Relaxed crystal structures

ZnGa8V7O24 (P-3m1), relaxed in r2SCAN+U:
{"group": "P-3m1", "cell": {"a": 6.401, "c": 11.672}, "sites": [["Zn", "1a", 0, 0, 0], ["Ga", "2d", "1/3", "2/3", 0.2529], ["Ga", "6i", 0.1666, 0.8334, 0.7526], ["V", "1b", 0, 0, 0.5], ["V", "3e", 0.5, 0, 0], ["V", "3f", 0.5, 0, 0.5], ["O", "2c", 0, 0, 0.2407], ["O", "2d", "1/3", "2/3", 0.0909], ["O", "2d", "1/3", "2/3", 0.4292], ["O", "6i", 0.1563, 0.8437, 0.5791], ["O", "6i", 0.1786, 0.8214, 0.9173], ["O", "6i", 0.4993, 0.5007, 0.7313]]}

ZnGa8V7O24 (P-3m1), relaxed in HSE06:
{"group": "P-3m1", "cell": {"a": 6.376, "c": 11.715}, "sites": [["Zn", "1a", 0, 0, 0], ["Ga", "2d", "1/3", "2/3", 0.2519], ["Ga", "6i", 0.1668, 0.8332, 0.7533], ["V", "1b", 0, 0, 0.5], ["V", "3e", 0.5, 0, 0], ["V", "3f", 0.5, 0, 0.5], ["O", "2c", 0, 0, 0.2411], ["O", "2d", "1/3", "2/3", 0.0897], ["O", "2d", "1/3", "2/3", 0.4296], ["O", "6i", 0.1561, 0.8439, 0.5789], ["O", "6i", 0.1788, 0.8212, 0.9173], ["O", "6i", 0.4996, 0.5004, 0.7324]]}

MgGa8V7O24 (P-3m1), relaxed in r2SCAN+U:
{"group": "P-3m1", "cell": {"a": 6.404, "c": 11.644}, "sites": [["Mg", "1a", 0, 0, 0], ["Ga", "2d", "1/3", "2/3", 0.2532], ["Ga", "6i", 0.1668, 0.8332, 0.7529], ["V", "1b", 0, 0, 0.5], ["V", "3e", 0.5, 0, 0], ["V", "3f", 0.5, 0, 0.5], ["O", "2c", 0, 0, 0.2389], ["O", "2d", "1/3", "2/3", 0.0911], ["O", "2d", "1/3", "2/3", 0.4295], ["O", "6i", 0.156, 0.844, 0.5792], ["O", "6i", 0.178, 0.822, 0.9179], ["O", "6i", 0.4993, 0.5007, 0.7311]]}

Ga8CrV7O24 (P-3m1), relaxed in r2SCAN+U:
{"group": "P-3m1", "cell": {"a": 6.411, "c": 11.631}, "sites": [["Ga", "2d", "1/3", "2/3", 0.2504], ["Ga", "6i", 0.1662, 0.8338, 0.7505], ["Cr", "1a", 0, 0, 0], ["V", "1b", 0, 0, 0.5], ["V", "3e", 0.5, 0, 0], ["V", "3f", 0.5, 0, 0.5], ["O", "2c", 0, 0, 0.2583], ["O", "2d", "1/3", "2/3", 0.078], ["O", "2d", "1/3", "2/3", 0.4173], ["O", "6i", 0.163, 0.837, 0.9192], ["O", "6i", 0.1686, 0.8314, 0.5801], ["O", "6i", 0.4999, 0.5001, 0.7531]]}

Ga8V7SbO24 (C2/m), relaxed in r2SCAN+U:
{"group": "C2/m", "cell": {"a": 11.108, "b": 6.465, "c": 11.775, "beta": 90.13}, "sites": [["Ga", "4i", 0.1675, 0, 0.253], ["Ga", "4i", 0.3341, 0, 0.757], ["Ga", "8j", 0.0834, 0.2497, 0.7563], ["V", "2a", 0, 0, 0], ["V", "2b", 0, 0.5, 0], ["V", "2c", 0, 0, 0.5], ["V", "4e", 0.25, 0.25, 0], ["V", "4f", 0.25, 0.25, 0.5], ["Sb", "2d", 0, 0.5, 0.5], ["O", "4i", 0.0013, 0, 0.7492], ["O", "4i", 0.1662, 0, 0.0824], ["O", "4i", 0.1755, 0, 0.4179], ["O", "4i", 0.3324, 0, 0.923], ["O", "4i", 0.3426, 0, 0.5869], ["O", "4i", 0.4988, 0, 0.2383], ["O", "8j", 0.0808, 0.2663, 0.5853], ["O", "8j", 0.0834, 0.2475, 0.9218], ["O", "8j", 0.2499, 0.2531, 0.2462]]}
